Relaxed structures: Hf2Ta2AlC3

The amount of Ga in Hf2Ta2AlC3 was varied, by putting it in place of one Al atom in cells of 64 and 32 atoms. In each cell the atoms and the lattice relaxed.

Hf2Ta2AlC3 (P63/mmc), relaxed in HISS:
{"group": "P6_3/mmc", "cell": {"a": 3.175, "c": 24.392}, "sites": [["Al", "2c", "1/3", "2/3", 0.25], ["C", "2a", 0, 0, 0], ["C", "4f", "1/3", "2/3", 0.6126], ["Hf", "4f", "1/3", "2/3", 0.0547], ["Ta", "4e", 0, 0, 0.1605]]}

Ga substituting for Al in Hf2Ta2AlC3 (P63/mmc), 12.5% Ga, relaxed in r2SCAN:
{"group": "P-6m2", "cell": {"a": 6.381, "c": 24.384}, "sites": [["Al", "1f", "2/3", "1/3", 0.5], ["Al", "3j", 0.0001, 0.5, 0], ["Al", "3k", 0.1667, 0.3334, 0.5], ["C", "2g", 0, 0, 0.3626], ["C", "2h", "1/3", "2/3", 0.2497], ["C", "2i", "2/3", "1/3", 0.1367], ["C", "6n", 0.1665, 0.333, 0.1368], ["C", "6n", 0.3334, 0.1667, 0.2497], ["C", "6n", 0.5, 0, 0.3626], ["Ga", "1a", 0, 0, 0], ["Hf", "2g", 0, 0, 0.195], ["Hf", "2i", "2/3", "1/3", 0.3044], ["Hf", "6n", 0.1667, 0.3333, 0.3044], ["Hf", "6n", 0.5, 0.0001, 0.195], ["Ta", "2h", "1/3", "2/3", 0.089], ["Ta", "2h", "1/3", "2/3", 0.4105], ["Ta", "6n", 0.3332, 0.1666, 0.0889], ["Ta", "6n", 0.3333, 0.1667, 0.4105]]}

Ga substituting for Al in Hf2Ta2AlC3 (P63/mmc), 12.5% Ga, relaxed in PBEsol:
{"group": "P-6m2", "cell": {"a": 6.346, "c": 24.259}, "sites": [["Al", "1f", "2/3", "1/3", 0.5], ["Al", "3j", 0.0004, 0.5002, 0], ["Al", "3k", 0.1667, 0.3334, 0.5], ["C", "2g", 0, 0, 0.3625], ["C", "2h", "1/3", "2/3", 0.2497], ["C", "2i", "2/3", "1/3", 0.1368], ["C", "6n", 0.1665, 0.333, 0.1369], ["C", "6n", 0.3334, 0.1667, 0.2497], ["C", "6n", 0.5, 0, 0.3625], ["Ga", "1a", 0, 0, 0], ["Hf", "2g", 0, 0, 0.1951], ["Hf", "2i", "2/3", "1/3", 0.3043], ["Hf", "6n", 0.1667, 0.3333, 0.3043], ["Hf", "6n", 0.5, 0.0001, 0.195], ["Ta", "2h", "1/3", "2/3", 0.0893], ["Ta", "2h", "1/3", "2/3", 0.4103], ["Ta", "6n", 0.3331, 0.1666, 0.0891], ["Ta", "6n", 0.3333, 0.1667, 0.4103]]}

Ga substituting for Al in Hf2Ta2AlC3 (P63/mmc), 12.5% Ga, relaxed in HSE06:
{"group": "P-6m2", "cell": {"a": 6.374, "c": 24.386}, "sites": [["Al", "1f", "2/3", "1/3", 0.5], ["Al", "3j", 0.0002, 0.5001, 0], ["Al", "3k", 0.1667, 0.3334, 0.5], ["C", "2g", 0, 0, 0.3626], ["C", "2h", "1/3", "2/3", 0.2497], ["C", "2i", "2/3", "1/3", 0.1368], ["C", "6n", 0.1665, 0.3331, 0.1369], ["C", "6n", 0.3334, 0.1667, 0.2498], ["C", "6n", 0.5, 0, 0.3626], ["Ga", "1a", 0, 0, 0], ["Hf", "2g", 0, 0, 0.195], ["Hf", "2i", "2/3", "1/3", 0.3045], ["Hf", "6n", 0.1667, 0.3333, 0.3046], ["Hf", "6n", 0.5, 0, 0.195], ["Ta", "2h", "1/3", "2/3", 0.0893], ["Ta", "2h", "1/3", "2/3", 0.4104], ["Ta", "6n", 0.3333, 0.1666, 0.0891], ["Ta", "6n", 0.3333, 0.1667, 0.4104]]}

Ga substituting for Al in Hf2Ta2AlC3 (P63/mmc), 25% Ga, relaxed in r2SCAN:
{"group": "P-6m2", "cell": {"a": 3.192, "c": 48.687}, "sites": [["Al", "1b", 0, 0, 0.5], ["Al", "2h", "1/3", "2/3", 0.2493], ["C", "2g", 0, 0, 0.1805], ["C", "2g", 0, 0, 0.3182], ["C", "2h", "1/3", "2/3", 0.0675], ["C", "2h", "1/3", "2/3", 0.4312], ["C", "2i", "2/3", "1/3", 0.124], ["C", "2i", "2/3", "1/3", 0.3747], ["Ga", "1a", 0, 0, 0], ["Hf", "2g", 0, 0, 0.0966], ["Hf", "2g", 0, 0, 0.4021], ["Hf", "2h", "1/3", "2/3", 0.1514], ["Hf", "2h", "1/3", "2/3", 0.3472], ["Ta", "2i", "2/3", "1/3", 0.0436], ["Ta", "2i", "2/3", "1/3", 0.2046], ["Ta", "2i", "2/3", "1/3", 0.2941], ["Ta", "2i", "2/3", "1/3", 0.4552]]}

Ga substituting for Al in Hf2Ta2AlC3 (P63/mmc), 25% Ga, relaxed in PBEsol:
{"group": "P-6m2", "cell": {"a": 3.174, "c": 48.437}, "sites": [["Al", "1b", 0, 0, 0.5], ["Al", "2h", "1/3", "2/3", 0.2493], ["C", "2g", 0, 0, 0.1805], ["C", "2g", 0, 0, 0.3182], ["C", "2h", "1/3", "2/3", 0.0675], ["C", "2h", "1/3", "2/3", 0.4311], ["C", "2i", "2/3", "1/3", 0.124], ["C", "2i", "2/3", "1/3", 0.3747], ["Ga", "1a", 0, 0, 0], ["Hf", "2g", 0, 0, 0.0966], ["Hf", "2g", 0, 0, 0.4021], ["Hf", "2h", "1/3", "2/3", 0.1514], ["Hf", "2h", "1/3", "2/3", 0.3473], ["Ta", "2i", "2/3", "1/3", 0.0437], ["Ta", "2i", "2/3", "1/3", 0.2044], ["Ta", "2i", "2/3", "1/3", 0.2942], ["Ta", "2i", "2/3", "1/3", 0.4551]]}

Ga substituting for Al in Hf2Ta2AlC3 (P63/mmc), 25% Ga, relaxed in HSE06:
{"group": "P-6m2", "cell": {"a": 3.189, "c": 48.655}, "sites": [["Al", "1b", 0, 0, 0.5], ["Al", "2h", "1/3", "2/3", 0.2495], ["C", "2g", 0, 0, 0.1808], ["C", "2g", 0, 0, 0.3182], ["C", "2h", "1/3", "2/3", 0.0677], ["C", "2h", "1/3", "2/3", 0.4313], ["C", "2i", "2/3", "1/3", 0.1242], ["C", "2i", "2/3", "1/3", 0.3748], ["Ga", "1a", 0, 0, 0], ["Hf", "2g", 0, 0, 0.0968], ["Hf", "2g", 0, 0, 0.4022], ["Hf", "2h", "1/3", "2/3", 0.1517], ["Hf", "2h", "1/3", "2/3", 0.3473], ["Ta", "2i", "2/3", "1/3", 0.0439], ["Ta", "2i", "2/3", "1/3", 0.2047], ["Ta", "2i", "2/3", "1/3", 0.2943], ["Ta", "2i", "2/3", "1/3", 0.4552]]}

Ga substituting for Al in Hf2Ta2AlC3 (P63/mmc), 25% Ga, relaxed in HISS:
{"group": "P-6m2", "cell": {"a": 3.179, "c": 48.603}, "sites": [["Al", "1b", 0, 0, 0.5], ["Al", "2h", "1/3", "2/3", 0.2494], ["C", "2g", 0, 0, 0.1806], ["C", "2g", 0, 0, 0.3182], ["C", "2h", "1/3", "2/3", 0.0676], ["C", "2h", "1/3", "2/3", 0.4312], ["C", "2i", "2/3", "1/3", 0.1241], ["C", "2i", "2/3", "1/3", 0.3747], ["Ga", "1a", 0, 0, 0], ["Hf", "2g", 0, 0, 0.0967], ["Hf", "2g", 0, 0, 0.4022], ["Hf", "2h", "1/3", "2/3", 0.1515], ["Hf", "2h", "1/3", "2/3", 0.3473], ["Ta", "2i", "2/3", "1/3", 0.0438], ["Ta", "2i", "2/3", "1/3", 0.2046], ["Ta", "2i", "2/3", "1/3", 0.2942], ["Ta", "2i", "2/3", "1/3", 0.4552]]}
